Relaxed surfaces of KRh2NaSn5 (I4/mcm)

Miller indices refer to the conventional cell with roughly a = 7.2 Å, c = 17.9 Å. A slab's termination, or an adsorbate's site, needn't be the most stable one. Unless it was free, the lattice is the bulk crystal's, which may come from another functional.

A (301) slab (10 K, 10 Na, 20 Rh and 50 Sn atoms), relaxed in r2SCAN with the first 35 atoms held:
90
Lattice="7.1586 0 0 -3.5793 27.3912 0 0 0 27.6822" pbc="T T F"
Rh 4.608 9.109 11.639
Sn 1.103 20.06 11.622
Sn 2.476 10.906 11.8
K 0 4.487 12.067
Na 3.579 4.487 12.067
Sn -1.103 25.459 12.334
Sn 4.683 16.305 12.511
Rh 1.028 27.257 12.495
Sn 0 8.974 12.658
Sn 2.476 1.644 12.805
Rh 2.551 18.083 12.822
Sn -2.476 19.881 12.983
K 0 13.462 13.25
Na 3.579 13.462 13.25
Sn 4.683 7.043 13.517
Rh 2.551 8.84 13.678
Sn 2.476 25.28 13.694
Sn 0 17.949 13.841
Sn 4.683 10.618 13.988
Rh -2.551 27.058 14.004
Sn 6.055 1.464 14.166
K 0 22.436 14.433
Na 3.579 22.436 14.433
Sn 2.476 16.017 14.699
Sn 1.103 6.863 14.877
Rh 4.608 17.815 14.861
Sn 0 26.923 15.024
Rh -1.028 8.641 15.187
Sn 2.476 19.593 15.171
Sn 1.103 10.439 15.349
Na 0 4.02 15.615
K 3.579 4.02 15.615
Sn -2.476 24.992 15.882
Rh 2.551 26.789 16.043
Sn -1.103 15.838 16.06
K 2.846 19.673 7.239
Sn -0.435 8.002 7.537
Sn -0.418 10.899 7.737
K 2.7 6.252 7.793
Sn 4.301 0.884 7.865
Sn -2.048 27.097 7.949
Na 6.083 3.914 8.539
Sn 2.286 9.889 8.564
Sn -0.345 16.819 8.781
Rh 4.762 9.354 8.852
Sn -0.525 19.706 8.994
Rh 6.749 0.977 9.212
Sn 1.841 2.562 9.195
K 3.932 14.792 9.192
Na 0.356 13.593 9.428
Rh 1.646 18.213 9.888
Sn 1.123 26.066 9.959
Sn 5.53 7.08 10.091
Rh 0.229 9.18 10.104
Sn 4.089 18.46 10.24
Rh 2.487 0.18 10.414
Sn 5.635 11.295 10.524
Na -0.081 22.873 10.468
Sn 4.687 1.914 10.702
Sn 2.427 7.682 11.051
Rh -0.793 18.049 11.345
Sn 1.267 16.122 11.374
Sn -3.525 27.298 11.511
Sn 3.626 8.586 16.139
Rh 0.846 17.794 16.319
Sn -1.242 19.723 16.32
Sn 1.134 0.848 16.597
Na 0.641 13.277 16.952
Sn 1.474 24.578 17.093
Rh 1.165 8.403 17.17
Rh -0.385 26.59 17.548
Sn 5.044 1.323 17.576
Sn -0.9 10.109 17.592
Sn 3.099 17.631 17.576
Sn 6.138 7.004 17.67
Rh -1.585 17.637 17.832
Sn 1.476 5.57 18.031
Rh 3.621 6.935 18.077
Na -0.386 22.249 18.189
K 3.202 21.336 18.496
Sn 0.601 16.141 18.651
Rh 2.22 26.468 18.845
Sn 0.453 19.032 18.873
Sn -2.466 25.888 19.043
Na 4.324 4.222 19.124
Sn 2.428 8.734 19.412
K 4.329 14.983 19.555
Sn 0.267 24.895 19.902
K 0.558 1.974 20.016
Sn 3.765 0.402 20.104
